Relaxed structures from a DFT study of CHOH adsorbed on Mo(110)

They can include metastable forms and reference structures, such as a clean host or a free molecule. Learned potentials proposed many of the starting structures, and made any amorphous part.

A slab (CH2Mo64O), relaxed in rev-vdW-DF2 with the first 32 atoms held:
68
Lattice="10.9074 0 0 -3.6358 10.2836 0 0 0 22.5" pbc="T T F"
Mo 0 0 6
Mo 2.727 0 6
Mo 5.454 0 6
Mo 8.181 0 6
Mo -0.909 2.571 6
Mo 1.818 2.571 6
Mo 4.545 2.571 6
Mo 7.272 2.571 6
Mo -1.818 5.142 6
Mo 0.909 5.142 6
Mo 3.636 5.142 6
Mo 6.363 5.142 6
Mo -2.727 7.713 6
Mo 0 7.713 6
Mo 2.727 7.713 6
Mo 5.454 7.713 6
Mo 0.909 1.285 8.226
Mo 3.636 1.285 8.226
Mo 6.363 1.285 8.226
Mo 9.089 1.285 8.226
Mo 0 3.856 8.226
Mo 2.727 3.856 8.226
Mo 5.454 3.856 8.226
Mo 8.181 3.856 8.226
Mo -0.909 6.427 8.226
Mo 1.818 6.427 8.226
Mo 4.545 6.427 8.226
Mo 7.272 6.427 8.226
Mo -1.818 8.998 8.226
Mo 0.909 8.998 8.226
Mo 3.636 8.998 8.226
Mo 6.363 8.998 8.226
Mo 0.026 0.017 10.426
Mo 2.732 0.002 10.458
Mo -0.909 2.572 10.463
Mo 1.825 2.579 10.468
Mo 4.548 2.569 10.461
Mo 7.272 2.569 10.464
Mo 0.908 5.144 10.465
Mo 3.638 5.127 10.453
Mo 6.362 5.138 10.464
Mo 9.087 5.146 10.46
Mo 0.001 7.714 10.46
Mo 2.727 7.703 10.455
Mo 5.448 7.72 10.475
Mo 8.174 7.725 10.476
Mo 1.824 10.281 10.461
Mo 4.563 10.276 10.482
Mo 0.901 1.26 12.596
Mo 3.638 1.286 12.595
Mo 6.355 1.315 12.593
Mo 9.098 1.282 12.595
Mo -0.001 3.847 12.598
Mo 2.739 3.856 12.598
Mo 5.457 3.868 12.603
Mo 8.184 3.855 12.609
Mo -0.899 6.419 12.611
Mo 1.794 6.423 12.588
Mo 4.554 6.422 12.62
Mo 7.34 6.383 12.602
Mo -1.824 8.995 12.604
Mo 0.898 8.994 12.594
Mo 3.585 9.012 12.65
Mo 6.38 8.998 12.691
C 5.032 8.114 14.094
H 5.133 7.092 14.591
O 4.072 8.855 14.91
H 4.47 9.732 15.1

A slab (CH2Mo64O), relaxed in rev-vdW-DF2 with the first 32 atoms held:
68
Lattice="10.9074 0 0 -3.6358 10.2836 0 0 0 22.5" pbc="T T F"
Mo 0 0 6
Mo 2.727 0 6
Mo 5.454 0 6
Mo 8.181 0 6
Mo -0.909 2.571 6
Mo 1.818 2.571 6
Mo 4.545 2.571 6
Mo 7.272 2.571 6
Mo -1.818 5.142 6
Mo 0.909 5.142 6
Mo 3.636 5.142 6
Mo 6.363 5.142 6
Mo -2.727 7.713 6
Mo 0 7.713 6
Mo 2.727 7.713 6
Mo 5.454 7.713 6
Mo 0.909 1.285 8.226
Mo 3.636 1.285 8.226
Mo 6.363 1.285 8.226
Mo 9.089 1.285 8.226
Mo 0 3.856 8.226
Mo 2.727 3.856 8.226
Mo 5.454 3.856 8.226
Mo 8.181 3.856 8.226
Mo -0.909 6.427 8.226
Mo 1.818 6.427 8.226
Mo 4.545 6.427 8.226
Mo 7.272 6.427 8.226
Mo -1.818 8.998 8.226
Mo 0.909 8.998 8.226
Mo 3.636 8.998 8.226
Mo 6.363 8.998 8.226
Mo 0.906 5.154 10.449
Mo 8.169 0.001 10.46
Mo 10.896 0.009 10.478
Mo -0.905 2.567 10.479
Mo 1.815 2.582 10.468
Mo 4.545 2.568 10.455
Mo 7.273 2.564 10.466
Mo -1.814 5.144 10.468
Mo 3.632 5.139 10.467
Mo 6.361 5.142 10.452
Mo -2.726 7.713 10.457
Mo 0 7.713 10.459
Mo 2.729 7.712 10.47
Mo 5.452 7.713 10.463
Mo -0.906 10.278 10.451
Mo 1.817 10.281 10.459
Mo 3.649 1.282 12.606
Mo 6.361 1.285 12.6
Mo 2.743 3.863 12.574
Mo 5.45 3.856 12.614
Mo 8.098 3.91 12.585
Mo -0.916 6.414 12.605
Mo 1.804 6.418 12.601
Mo 4.539 6.43 12.593
Mo 7.265 6.435 12.615
Mo -1.813 8.987 12.615
Mo 0.904 8.993 12.596
Mo 3.629 8.999 12.605
Mo 6.363 8.975 12.573
Mo 1.006 1.221 12.659
Mo 9.043 1.322 12.687
Mo -0.061 3.85 12.662
C -0.252 2.163 14.067
H -0.079 3.176 14.597
O 9.643 1.509 14.879
H 9.995 0.623 15.114

A slab (CH2Mo64O), relaxed in rev-vdW-DF2 with the first 32 atoms held:
68
Lattice="10.9074 0 0 -3.6358 10.2836 0 0 0 22.5" pbc="T T F"
Mo 0 0 6
Mo 2.727 0 6
Mo 5.454 0 6
Mo 8.181 0 6
Mo -0.909 2.571 6
Mo 1.818 2.571 6
Mo 4.545 2.571 6
Mo 7.272 2.571 6
Mo -1.818 5.142 6
Mo 0.909 5.142 6
Mo 3.636 5.142 6
Mo 6.363 5.142 6
Mo -2.727 7.713 6
Mo 0 7.713 6
Mo 2.727 7.713 6
Mo 5.454 7.713 6
Mo 0.909 1.285 8.226
Mo 3.636 1.285 8.226
Mo 6.363 1.285 8.226
Mo 9.089 1.285 8.226
Mo 0 3.856 8.226
Mo 2.727 3.856 8.226
Mo 5.454 3.856 8.226
Mo 8.181 3.856 8.226
Mo -0.909 6.427 8.226
Mo 1.818 6.427 8.226
Mo 4.545 6.427 8.226
Mo 7.272 6.427 8.226
Mo -1.818 8.998 8.226
Mo 0.909 8.998 8.226
Mo 3.636 8.998 8.226
Mo 6.363 8.998 8.226
Mo 4.562 2.586 10.439
Mo 8.164 7.68 10.425
Mo 5.454 0.003 10.47
Mo -0.905 2.562 10.467
Mo 1.822 2.569 10.463
Mo 7.275 2.567 10.465
Mo 0.908 5.139 10.459
Mo 3.632 5.145 10.466
Mo 6.358 5.133 10.465
Mo 9.09 5.136 10.463
Mo -0.01 7.715 10.48
Mo 2.717 7.718 10.466
Mo 5.448 7.711 10.462
Mo -3.632 10.272 10.478
Mo -0.914 10.282 10.457
Mo 4.546 10.282 10.461
Mo 0.908 1.287 12.647
Mo 3.61 1.29 12.616
Mo 6.365 1.277 12.597
Mo 9.087 1.28 12.605
Mo 0.011 3.845 12.601
Mo 2.717 3.865 12.592
Mo 5.458 3.85 12.596
Mo 8.18 3.857 12.597
Mo -0.901 6.426 12.608
Mo 1.807 6.431 12.611
Mo 4.556 6.427 12.592
Mo 7.287 6.445 12.596
Mo 0.948 8.947 12.638
Mo 3.623 9.001 12.609
Mo 6.363 9.008 12.601
Mo -1.818 8.984 12.651
C 2.361 0.201 14.122
H 3.49 0.502 14.367
O 1.83 0.27 15.405
H -2.647 10.052 15.4

A slab (CH2Mo64O), relaxed in rev-vdW-DF2 with the first 32 atoms held:
68
Lattice="10.9074 0 0 -3.6358 10.2836 0 0 0 22.5" pbc="T T F"
Mo 0 0 6
Mo 2.727 0 6
Mo 5.454 0 6
Mo 8.181 0 6
Mo -0.909 2.571 6
Mo 1.818 2.571 6
Mo 4.545 2.571 6
Mo 7.272 2.571 6
Mo -1.818 5.142 6
Mo 0.909 5.142 6
Mo 3.636 5.142 6
Mo 6.363 5.142 6
Mo -2.727 7.713 6
Mo 0 7.713 6
Mo 2.727 7.713 6
Mo 5.454 7.713 6
Mo 0.909 1.285 8.226
Mo 3.636 1.285 8.226
Mo 6.363 1.285 8.226
Mo 9.089 1.285 8.226
Mo 0 3.856 8.226
Mo 2.727 3.856 8.226
Mo 5.454 3.856 8.226
Mo 8.181 3.856 8.226
Mo -0.909 6.427 8.226
Mo 1.818 6.427 8.226
Mo 4.545 6.427 8.226
Mo 7.272 6.427 8.226
Mo -1.818 8.998 8.226
Mo 0.909 8.998 8.226
Mo 3.636 8.998 8.226
Mo 6.363 8.998 8.226
Mo 0.937 5.175 10.418
Mo 4.529 10.255 10.432
Mo 2.716 0.008 10.473
Mo 5.445 0.001 10.46
Mo 10.899 0.002 10.478
Mo 1.812 2.579 10.479
Mo 4.543 2.572 10.46
Mo 7.275 2.564 10.479
Mo 9.994 2.573 10.456
Mo -1.808 5.143 10.473
Mo 3.642 5.139 10.459
Mo 6.374 5.134 10.469
Mo -0.003 7.721 10.462
Mo 2.73 7.715 10.461
Mo 5.458 7.695 10.451
Mo 8.18 7.709 10.457
Mo 3.612 1.285 12.606
Mo 6.347 1.299 12.603
Mo 2.734 3.837 12.611
Mo 0.019 3.898 12.626
Mo 5.455 3.854 12.603
Mo -0.917 6.433 12.603
Mo 1.816 6.408 12.582
Mo 4.555 6.435 12.591
Mo 7.284 6.419 12.609
Mo -1.801 9.003 12.596
Mo 0.925 8.991 12.604
Mo 3.628 9.019 12.584
Mo 6.396 8.965 12.617
Mo 0.904 1.292 12.683
Mo 9.059 1.259 12.661
Mo 8.189 3.841 12.657
H 10.289 0.25 13.743
C 9.829 2.748 13.956
O 9.842 2.765 15.318
H 9.223 2.092 15.668

A slab (CH2Mo64O), relaxed in rev-vdW-DF2 with the first 32 atoms held:
68
Lattice="10.9074 0 0 -3.6358 10.2836 0 0 0 22.5" pbc="T T F"
Mo 0 0 6
Mo 2.727 0 6
Mo 5.454 0 6
Mo 8.181 0 6
Mo -0.909 2.571 6
Mo 1.818 2.571 6
Mo 4.545 2.571 6
Mo 7.272 2.571 6
Mo -1.818 5.142 6
Mo 0.909 5.142 6
Mo 3.636 5.142 6
Mo 6.363 5.142 6
Mo -2.727 7.713 6
Mo 0 7.713 6
Mo 2.727 7.713 6
Mo 5.454 7.713 6
Mo 0.909 1.285 8.226
Mo 3.636 1.285 8.226
Mo 6.363 1.285 8.226
Mo 9.089 1.285 8.226
Mo 0 3.856 8.226
Mo 2.727 3.856 8.226
Mo 5.454 3.856 8.226
Mo 8.181 3.856 8.226
Mo -0.909 6.427 8.226
Mo 1.818 6.427 8.226
Mo 4.545 6.427 8.226
Mo 7.272 6.427 8.226
Mo -1.818 8.998 8.226
Mo 0.909 8.998 8.226
Mo 3.636 8.998 8.226
Mo 6.363 8.998 8.226
Mo 4.51 2.541 10.412
Mo -2.713 7.725 10.444
Mo -0.002 0.006 10.465
Mo 8.177 0.006 10.454
Mo 1.809 2.57 10.459
Mo 7.252 2.574 10.469
Mo 9.988 2.578 10.465
Mo 0.911 5.143 10.461
Mo 3.641 5.131 10.475
Mo 6.365 5.145 10.476
Mo 9.088 5.143 10.463
Mo 0.007 7.711 10.462
Mo 2.741 7.703 10.464
Mo 5.461 7.705 10.483
Mo -0.917 10.274 10.46
Mo 1.822 10.277 10.462
Mo 0.915 1.288 12.6
Mo 3.627 1.293 12.582
Mo 6.38 1.271 12.603
Mo 9.068 1.322 12.598
Mo 5.403 3.792 12.622
Mo -0.004 3.872 12.596
Mo 2.716 3.851 12.611
Mo -0.919 6.439 12.598
Mo 1.863 6.42 12.606
Mo 7.341 6.434 12.649
Mo -1.812 9.003 12.606
Mo 0.911 9.003 12.592
Mo 3.659 9.002 12.614
Mo 6.373 9.042 12.567
Mo 8.173 3.915 12.666
Mo 4.506 6.49 12.679
C 6.603 4.578 14.159
O 6.07 6.071 14.385
H 6.876 4.243 15.172
H 6.284 6.471 15.256
